Relaxed crystal structures

YIr2BeSi (I4mm), relaxed in PBEsol:
{"group": "I4mm", "cell": {"a": 4.05, "c": 9.366}, "sites": [["Y", "2a", 0, 0, 0], ["Ir", "4b", 0, 0.5, 0.2455], ["Si", "2a", 0, 0, 0.3742], ["Be", "2a", 0, 0, 0.6296]]}

CaIr2SiP (I4mm), relaxed in PBEsol:
{"group": "I4mm", "cell": {"a": 4.017, "c": 9.874}, "sites": [["Ca", "2a", 0, 0, 0], ["Ir", "4b", 0, 0.5, 0.2467], ["Si", "2a", 0, 0, 0.3783], ["P", "2a", 0, 0, 0.6198]]}

SrIr2SiP (I4mm), relaxed in PBEsol:
{"group": "I4mm", "cell": {"a": 4.048, "c": 10.365}, "sites": [["Sr", "2a", 0, 0, 0], ["Ir", "4b", 0, 0.5, 0.2458], ["Si", "2a", 0, 0, 0.3697], ["P", "2a", 0, 0, 0.625]]}

Ir3Be2Si (P-3m1), relaxed in PBEsol:
{"group": "P-3m1", "cell": {"a": 4.001, "c": 4.935}, "sites": [["Ir", "1a", 0, 0, 0], ["Si", "1b", 0, 0, 0.5], ["Be", "2d", "1/3", "2/3", 0.1459], ["Ir", "2d", "1/3", "2/3", 0.6659]]}

CaIr2BeSi (I4mm), relaxed in PBEsol:
{"group": "I4mm", "cell": {"a": 4.084, "c": 9.417}, "sites": [["Ca", "2a", 0, 0, 0], ["Ir", "4b", 0, 0.5, 0.2463], ["Si", "2a", 0, 0, 0.3687], ["Be", "2a", 0, 0, 0.6358]]}
